Relaxed crystal structures

SbAs7 (R3), relaxed in r2SCAN+rVV10:
{"group": "R3", "cell": {"a": 8.408, "c": 9.685}, "sites": [["Sb", "3a", 0, 0, 0.229], ["As", "3a", 0, 0, 0.7109], ["As", "9b", 0.6877, 0.8889, 0.0863], ["As", "9b", 0.6989, 0.8832, 0.5908]]}

Sb3As (R3), relaxed in r2SCAN+rVV10:
{"group": "R3", "cell": {"a": 8.389, "c": 5.988}, "sites": [["As", "3a", 0, 0, 0.433], ["Sb", "9b", 0.3237, 0.1397, 0.2211]]}

SbAs (Imm2), relaxed in r2SCAN+rVV10:
{"group": "Imm2", "cell": {"a": 3.996, "b": 5.84, "c": 4.397}, "sites": [["Sb", "2a", 0, 0, 0], ["As", "2b", 0, 0.5, 0.0925]]}

KAs2 (C2/m), relaxed in r2SCAN+rVV10:
{"group": "C2/m", "cell": {"a": 12.643, "b": 3.643, "c": 7.762, "beta": 106.57}, "sites": [["K", "4i", 0.1638, 0, 0.7011], ["As", "4i", 0.0922, 0, 0.1101], ["As", "4i", 0.5671, 0, 0.3053]]}

MgAs4 (P21/c), relaxed in r2SCAN+rVV10:
{"group": "P2_1/c", "cell": {"a": 5.348, "b": 5.449, "c": 8.021, "beta": 98.78}, "sites": [["Mg", "2a", 0, 0, 0], ["As", "4e", 0.7718, 0.7931, 0.2482], ["As", "4e", 0.6125, 0.1234, 0.4057]]}

SbAs7 (P1), relaxed in r2SCAN+rVV10:
{"group": "P1", "cell": {"a": 5.862, "b": 5.104, "c": 8.078, "alpha": 91.77, "beta": 93.13, "gamma": 55.18}, "sites": [["Sb", "1a", 0.23, 0, 0.23], ["As", "1a", 0.6793, -0.0038, 0.713], ["As", "1a", 0.742, 0.0672, 0.2442], ["As", "1a", 0.2217, 0.0833, 0.746], ["As", "1a", 0.4681, 0.4866, 0.0306], ["As", "1a", 0.9127, 0.5064, 0.5381], ["As", "1a", 0.0721, 0.4365, -0.0075], ["As", "1a", 0.5505, 0.4017, 0.496]]}

SbAs7 (P1), relaxed in r2SCAN:
{"group": "P1", "cell": {"a": 5.915, "b": 5.144, "c": 8.176, "alpha": 91.52, "beta": 92.67, "gamma": 55.07}, "sites": [["Sb", "1a", 0.23, 0, 0.23], ["As", "1a", 0.6819, -0.0035, 0.7132], ["As", "1a", 0.7443, 0.0717, 0.249], ["As", "1a", 0.2264, 0.0876, 0.75], ["As", "1a", 0.471, 0.4847, 0.0365], ["As", "1a", 0.9179, 0.5049, 0.5433], ["As", "1a", 0.08, 0.4333, -0.0041], ["As", "1a", 0.559, 0.4005, 0.4999]]}

SbAs7 (R3m), relaxed in r2SCAN+rVV10:
{"group": "R3m", "cell": {"a": 7.63, "c": 11.15}, "sites": [["Sb", "3a", 0, 0, 0.24], ["As", "9b", 0.4999, 0.5001, 0.22], ["As", "3a", 0, 0, 0.771], ["As", "9b", 0.5037, 0.4963, 0.7749]]}

SbAs7 (Pm), relaxed in r2SCAN+rVV10:
{"group": "Pm", "cell": {"a": 4.665, "b": 3.735, "c": 11.263, "beta": 90.35}, "sites": [["Sb", "1a", 0.03, 0, 0.125], ["As", "1a", 0.8845, 0, 0.8939], ["As", "1b", 0.5295, 0.5, 0.8926], ["As", "1b", 0.4237, 0.5, 0.1058], ["As", "1b", 0.0011, 0.5, 0.6154], ["As", "1b", 0.8534, 0.5, 0.404], ["As", "1a", 0.4983, 0, 0.4029], ["As", "1a", 0.3558, 0, 0.6142]]}
